Relaxed structures from a DFT study of Pt on Al's site in GaAl7N8 (Cm)

They can include metastable forms and reference structures, such as a clean host or a free molecule. Learned potentials proposed many of the starting structures, and made any amorphous part.

A periodic cell (Al27Ga4N32Pt, charge +1, net moment 2 μB), relaxed in DD-RSH-CAM:
64
Lattice="-5.0094 -6.2314 -5.3961 5.0094 -6.2314 5.3961 -5.0098 -6.2314 5.3975" pbc="T T T"
Al -5.015 -7.831 -2.716
Al -2.502 -9.395 -1.788
N -4.386 -9.348 -1.834
N -4.449 -6.23 -1.779
Pt -2.456 -6.231 -1.777
N -6.911 -12.461 0.002
Al -4.999 -12.461 0.001
N -6.964 -9.33 -0.014
Ga -5.018 -9.347 -0.002
N -1.902 -9.346 0.005
Ga 0.032 -6.23 0.039
N -1.902 -3.114 0.004
N -1.948 -6.23 0.172
Al -7.528 -10.893 0.848
N -4.383 -10.933 0.91
Al -2.494 -10.911 0.897
N 0.608 -10.873 0.917
N -4.408 -7.765 0.934
N 0.616 -7.824 0.928
N 0.616 -4.636 0.929
N 0.608 -1.587 0.917
Al -2.527 -7.84 0.952
Al -2.527 -4.62 0.952
N -6.872 -14.163 2.607
N -6.872 -10.76 2.607
Al -4.969 -14.049 2.677
N -1.9 -14.012 2.702
Al -4.969 -10.874 2.677
N -1.9 -10.911 2.702
Al -0.005 -10.861 2.68
Al -5.009 -7.782 2.716
N -1.896 -7.803 2.72
Al 0.001 -7.787 2.707
N -1.896 -4.657 2.72
Al 0.001 -4.673 2.707
N -4.409 -15.58 3.6
Al -2.508 -15.57 3.597
N -4.452 -12.462 3.56
Al -2.509 -12.461 3.599
Al -2.508 -9.353 3.598
N -4.409 -9.343 3.6
N 0.623 -9.343 3.562
Al 2.508 -9.296 3.608
N -4.379 -6.23 3.562
Al -2.486 -6.23 3.593
N 0.588 -6.23 3.595
Al 2.491 -6.23 3.595
Al -5.003 -15.572 5.398
N -1.913 -12.462 5.398
Al -5.003 -9.351 5.398
N -1.954 -9.361 5.383
Ga -0.009 -9.344 5.394
N 3.057 -6.23 5.391
Al -0.016 -12.462 5.462
Al -2.518 -7.799 6.244
Al -2.499 -14.022 6.31
Al -2.499 -10.901 6.31
N 0.602 -10.926 6.33
N 0.627 -7.758 6.306
Al 2.516 -7.781 6.293
N -1.897 -13.998 8.101
N -1.897 -10.925 8.1
Al 0 -10.909 8.112
Ga -0.007 -12.462 10.785

A periodic cell (Al27Ga4N32Pt, net moment 3 μB), relaxed in DD-RSH-CAM:
64
Lattice="-5.0094 -6.2314 -5.3961 5.0094 -6.2314 5.3961 -5.0098 -6.2314 5.3975" pbc="T T T"
Al -5.044 -7.813 -2.708
Al -2.49 -9.376 -1.796
N -4.383 -9.341 -1.839
N -4.644 -6.23 -1.792
Pt -2.539 -6.23 -1.815
Ga -10.017 -12.461 0.002
N -6.911 -12.462 0.006
Al -5.002 -12.462 0.002
N -6.96 -9.329 -0.014
Ga -5.013 -9.342 -0.003
N -1.901 -9.345 0.004
N -1.901 -3.115 0.004
N -1.889 -6.23 0.174
Al -7.514 -10.89 0.876
N -4.384 -10.933 0.904
Al -2.502 -10.903 0.895
N 0.612 -10.872 0.924
N -4.4 -7.757 0.93
Al -2.506 -7.812 0.937
N 0.622 -7.831 0.932
Al -2.506 -4.649 0.937
N 0.622 -4.629 0.932
N 0.612 -1.588 0.924
N -6.834 -14.172 2.611
N -6.834 -10.751 2.611
Al -4.961 -14.034 2.69
N -1.927 -14.036 2.689
Al -4.961 -10.889 2.69
N -1.927 -10.887 2.689
Al -0.034 -10.879 2.688
Al -5.005 -7.782 2.712
N -1.894 -7.8 2.723
Al 0.004 -7.791 2.705
N -1.894 -4.66 2.723
Al 0.004 -4.669 2.705
N -4.406 -15.588 3.606
Al -2.514 -15.577 3.598
N -4.386 -12.462 3.56
Al -2.472 -12.462 3.597
N 0.626 -9.35 3.558
N -4.406 -9.335 3.606
Al -2.515 -9.346 3.598
Al 2.52 -9.315 3.6
N -4.377 -6.23 3.565
Al -2.482 -6.23 3.597
N 0.592 -6.23 3.595
Al 2.496 -6.23 3.597
Al -5.001 -15.575 5.401
Ga -4.971 -12.462 5.415
N -1.934 -12.462 5.42
Al -0.036 -12.461 5.435
N -1.951 -9.363 5.383
Al -5.001 -9.348 5.401
Ga -0.003 -9.35 5.393
N 3.061 -6.23 5.394
Al -2.504 -14.022 6.315
Al -2.504 -10.901 6.315
N 0.61 -10.935 6.326
Al -2.505 -7.802 6.272
N 0.625 -7.758 6.3
Al 2.507 -7.788 6.291
N -1.894 -13.997 8.105
N -1.894 -10.926 8.105
Al 0.004 -10.909 8.108

A periodic cell (Al27Ga4N32Pt, charge -1, net moment 2 μB), relaxed in DD-RSH-CAM:
64
Lattice="-5.0094 -6.2314 -5.3961 5.0094 -6.2314 5.3961 -5.0098 -6.2314 5.3975" pbc="T T T"
Al -5.061 -7.817 -2.701
N -4.376 -9.341 -1.841
Al -2.467 -9.331 -1.808
N -4.873 -6.231 -1.762
Pt -2.745 -6.23 -1.848
Al -2.467 -3.129 -1.809
Ga -10.005 -12.462 0.012
N -6.958 -9.329 -0.014
Ga -5.008 -9.34 -0.003
N -1.895 -9.341 0
N -1.894 -3.119 -0.001
N -1.878 -6.23 0.142
Al -7.489 -10.896 0.906
N -4.375 -10.936 0.891
Al -2.502 -10.894 0.886
N 0.621 -10.872 0.934
N -4.399 -7.756 0.938
Al -2.495 -7.788 0.912
N 0.617 -7.834 0.933
Al -2.495 -4.672 0.913
N 0.618 -4.626 0.932
N 0.621 -1.589 0.934
N -6.778 -14.157 2.606
N -6.777 -10.766 2.606
N -1.941 -14.067 2.671
Al -4.944 -14.014 2.696
Al -4.944 -10.909 2.696
N -1.941 -10.856 2.671
Al -0.051 -10.875 2.695
Al -5.006 -7.789 2.718
N -1.891 -7.794 2.717
Al 0.007 -7.792 2.703
N -1.891 -4.666 2.718
Al 0.006 -4.668 2.702
N -4.399 -15.593 3.614
Al -2.517 -15.587 3.595
N -4.317 -12.462 3.559
Al -2.386 -12.461 3.604
N 0.633 -9.351 3.556
N -4.399 -9.33 3.613
Al -2.517 -9.336 3.596
N -4.377 -6.23 3.568
Al -2.479 -6.23 3.594
N 0.598 -6.23 3.591
Al 2.503 -6.23 3.598
Al -4.997 -15.576 5.404
Ga -4.982 -12.462 5.38
N -1.948 -9.362 5.382
Ga 0.001 -9.352 5.394
Al -4.997 -9.347 5.403
N -1.896 -6.23 5.394
Al 0.012 -6.231 5.394
N 3.071 -6.23 5.396
N -1.958 -12.462 5.468
Al -0.063 -12.461 5.459
Al -2.514 -14.027 6.326
Al -2.513 -10.896 6.326
N 0.611 -10.935 6.334
Al -2.479 -7.795 6.302
N 0.635 -7.757 6.287
Al 2.508 -7.797 6.282
N -1.894 -14.005 8.115
N -1.895 -10.918 8.115
Al 0.003 -10.903 8.113

A periodic cell (Al27Ga4N32Pt, charge -2, net moment 1 μB), relaxed in DD-RSH-CAM:
64
Lattice="-5.0094 -6.2314 -5.3961 5.0094 -6.2314 5.3961 -5.0098 -6.2314 5.3975" pbc="T T T"
Al -5.035 -7.802 -2.71
Pt -2.839 -6.23 -2.056
N -4.375 -9.342 -1.841
Al -2.466 -9.313 -1.807
Al -2.466 -3.147 -1.807
N -4.924 -6.23 -1.742
Ga -10.007 -12.462 0.005
N -6.961 -9.336 -0.006
Ga -5.015 -9.344 0
N -1.897 -9.335 0.001
N -1.897 -3.125 0.001
N -1.86 -6.23 0.249
Al -7.509 -10.927 0.933
N -4.363 -10.94 0.886
Al -2.492 -10.89 0.887
N 0.598 -10.857 0.904
N -4.401 -7.765 0.948
Al -2.489 -7.773 0.92
N 0.626 -7.838 0.935
Al -2.489 -4.687 0.92
N 0.626 -4.622 0.935
N 0.598 -1.603 0.904
N -6.753 -14.185 2.588
N -6.752 -10.738 2.587
N -1.933 -14.071 2.669
Al -4.939 -14.007 2.695
Al -4.939 -10.916 2.695
N -1.933 -10.852 2.669
Al -0.026 -10.89 2.686
Al -5.007 -7.796 2.721
N -1.894 -7.812 2.738
Al 0 -7.796 2.697
Al 0 -4.665 2.697
N -1.894 -4.648 2.738
N -4.395 -15.587 3.612
Al -2.512 -15.579 3.607
N -4.303 -12.462 3.567
Al -2.352 -12.462 3.611
N -4.394 -9.337 3.612
Al -2.512 -9.344 3.607
N 0.634 -9.35 3.555
N -4.375 -6.23 3.561
Al -2.473 -6.23 3.587
N 0.597 -6.23 3.585
Al 2.5 -6.23 3.599
Al -5.003 -15.564 5.396
Ga -5.015 -12.461 5.389
Al -5.003 -9.36 5.395
N -1.952 -9.355 5.391
Ga -0.005 -9.347 5.396
N -1.89 -6.23 5.378
Al 0.011 -6.23 5.389
N 3.07 -6.23 5.395
N -1.95 -12.461 5.487
Al -0.044 -12.462 5.47
Al -2.51 -14.033 6.332
Al -2.51 -10.89 6.332
N 0.608 -10.927 6.345
Al -2.499 -7.764 6.329
N 0.646 -7.751 6.282
Al 2.517 -7.801 6.283
N -1.895 -14.005 8.127
N -1.895 -10.918 8.127
Al 0.002 -10.895 8.117

A periodic cell (Al27Ga4N32Pt, charge -3), relaxed in DD-RSH-CAM:
64
Lattice="-5.0094 -6.2314 -5.3961 5.0094 -6.2314 5.3961 -5.0098 -6.2314 5.3975" pbc="T T T"
Ga -5.002 -6.242 -5.384
Al -4.932 -7.778 -2.671
Pt -2.881 -6.615 -2.046
Al -7.49 -9.353 -1.786
N -4.425 -9.417 -1.826
Al -2.512 -9.272 -1.793
Al -2.479 -3.146 -1.805
N -4.945 -6.151 -1.72
N -1.942 -12.461 0.006
Ga -5.031 -9.363 0.011
N -1.896 -9.351 0.011
N -6.97 -9.339 0.002
Al -0.009 -3.15 -0.008
N -1.908 -3.136 0.005
N -1.864 -6.227 0.242
N -4.377 -10.956 0.9
Al -2.506 -10.895 0.894
N 0.601 -10.874 0.924
Al -2.506 -7.774 0.891
N 0.619 -7.848 0.939
Al -2.501 -4.693 0.919
N 0.619 -4.64 0.935
N 0.566 -1.633 0.87
Al -7.506 -10.934 0.96
N -4.418 -7.772 0.956
N -6.643 -14.314 2.531
N -6.785 -10.695 2.593
N -1.899 -14.071 2.681
Al -4.88 -14.028 2.697
Al -4.992 -10.925 2.702
Al -0.032 -10.87 2.704
N -1.943 -10.842 2.664
Al -5.026 -7.806 2.729
N -1.912 -7.813 2.729
Al -0.018 -7.802 2.699
N -1.908 -4.668 2.735
Al -0.022 -4.697 2.695
N -4.358 -15.604 3.632
N -4.289 -12.464 3.567
Al -2.309 -12.459 3.616
N -4.406 -9.349 3.61
Al -2.529 -9.346 3.606
N 0.621 -9.337 3.567
N 0.581 -6.251 3.592
N -4.39 -6.234 3.565
Al -2.49 -6.239 3.593
Al 2.486 -6.224 3.609
Al -5 -15.58 5.401
Ga -5.019 -12.473 5.378
N -1.967 -9.361 5.384
Ga -0.022 -9.344 5.409
N -1.896 -6.237 5.383
Al 0.006 -6.245 5.4
N -1.955 -12.467 5.505
Al -0.043 -12.454 5.474
Al -2.513 -14.039 6.345
Al -2.514 -10.891 6.346
N 0.679 -7.758 6.279
Al 2.549 -7.807 6.297
N 0.601 -10.922 6.361
Al -2.527 -7.758 6.367
N -1.91 -13.992 8.143
N -1.914 -10.922 8.144
Al -0.016 -10.888 8.132
